Relaxed structures: Fm-3m Al(110) on I-42d CuInS2(110)

4 cells of Al(110) on 1 of CuInS2(110), with [1-11] along [1-11]; the film is strained by −1.3% and −2.3% in the plane and +2.1% along its normal. The learned potential PET-MAD placed the film on the substrate, for up to three pairs of terminations. DFT then relaxed up to 6 Å on each side of the interface, with the rest of the substrate held and the rest of the film rigid, and the same atoms of each slab alone.

The interface (Al36Cu12In12S24), relaxed in r2SCAN+rVV10:
84
Lattice="6.7768 0 0 -2.3177 6.3681 0 0 0 50.4" pbc="T T F"
S 1.046 3.769 7.693
S 5.702 0.843 7.817
In 1.35 5.997 8.425
Cu -0.854 2.984 8.493
Cu 2.058 3.312 9.675
In 0.067 0.03 9.842
S 4.342 3.916 9.762
S 2.329 0.976 9.982
S 1.138 4.064 11.668
In 5.593 3.179 11.777
Cu 1.089 6.367 11.777
S 5.591 0.704 11.902
S 2.187 0.704 13.614
Cu 0 0 13.727
In 2.23 3.184 13.727
S 4.546 4.072 13.839
S 5.705 0.888 15.557
In 3.388 0 15.67
Cu -1.159 3.184 15.67
S 1.028 3.888 15.783
S 4.416 3.888 17.501
In 0 0 17.614
Cu 2.23 3.184 17.614
S 2.316 0.888 17.727
S 1.157 4.072 19.444
Cu 3.388 0 19.557
In -1.159 3.184 19.557
S 5.575 0.704 19.67
S 2.187 0.704 21.388
Cu 0 0 21.501
In 2.23 3.184 21.501
S 4.546 4.072 21.613
S 5.705 0.888 23.331
In 3.388 0 23.444
Cu -1.159 3.184 23.444
S 1.028 3.888 23.557
S 4.407 3.928 25.223
In 6.752 0.037 25.438
Cu 2.25 3.19 25.37
S 2.307 0.914 25.478
S 1.17 4.16 27.12
In -1.083 3.181 27.189
Cu 3.443 0.079 27.303
S 5.616 0.755 27.534
S 2.212 0.874 29.046
S 4.409 4.211 29.081
In 1.86 3.473 29.437
Cu 0.229 0.013 30.034
Al 2.607 0.67 31.266
Al 4.824 3.846 31.312
Al 0.189 2.244 31.389
Al 2.529 5.564 31.375
Al 2.508 3.098 32.68
Al -2.005 6.263 32.698
Al 4.748 1.524 32.789
Al 0.24 4.696 32.752
Al 2.523 0.703 34.216
Al 0.249 2.281 34.202
Al 4.764 3.903 34.224
Al 2.509 5.498 34.199
Al 2.503 3.103 35.614
Al 0.248 4.682 35.64
Al 4.791 1.499 35.66
Al -2.043 6.284 35.654
Al 2.537 0.705 37.086
Al 0.264 2.297 37.086
Al 4.767 3.889 37.086
Al 2.493 5.481 37.086
Al 4.791 1.498 38.544
Al 2.518 3.09 38.544
Al 0.244 4.682 38.544
Al -2.03 6.274 38.544
Al 2.543 0.703 39.949
Al 0.27 2.295 39.949
Al 4.773 3.887 39.949
Al 2.499 5.479 39.949
Al 4.796 1.497 41.422
Al 2.522 3.089 41.422
Al 0.249 4.681 41.422
Al -2.025 6.273 41.422
Al 2.547 0.701 42.792
Al 0.273 2.293 42.792
Al 4.777 3.885 42.792
Al 2.503 5.477 42.792

The strained slab of Fm-3m Al(110) alone (Al36), relaxed in r2SCAN+rVV10:
36
Lattice="6.7768 0 0 -2.3177 6.3681 0 0 0 25.6" pbc="T T F"
Al 2.533 0.714 7.095
Al 0.259 2.306 7.095
Al 4.763 3.898 7.095
Al 2.489 5.49 7.094
Al 4.784 1.511 8.481
Al 2.51 3.103 8.481
Al 0.237 4.695 8.481
Al -2.037 6.287 8.481
Al 2.53 0.716 9.922
Al 0.257 2.308 9.922
Al 4.76 3.9 9.922
Al 2.486 5.492 9.922
Al 4.78 1.513 11.349
Al 2.507 3.106 11.348
Al 0.233 4.697 11.349
Al -2.041 6.29 11.349
Al 2.526 0.719 12.797
Al 0.253 2.311 12.797
Al 4.756 3.903 12.797
Al 2.482 5.495 12.797
Al 4.78 1.512 14.255
Al 2.507 3.104 14.255
Al 0.233 4.697 14.255
Al -2.041 6.289 14.255
Al 2.532 0.717 15.66
Al 0.259 2.309 15.66
Al 4.762 3.901 15.66
Al 2.488 5.493 15.66
Al 4.785 1.511 17.133
Al 2.511 3.103 17.133
Al 0.238 4.695 17.133
Al -2.036 6.287 17.133
Al 2.536 0.715 18.504
Al 0.262 2.307 18.504
Al 4.766 3.899 18.504
Al 2.492 5.491 18.504
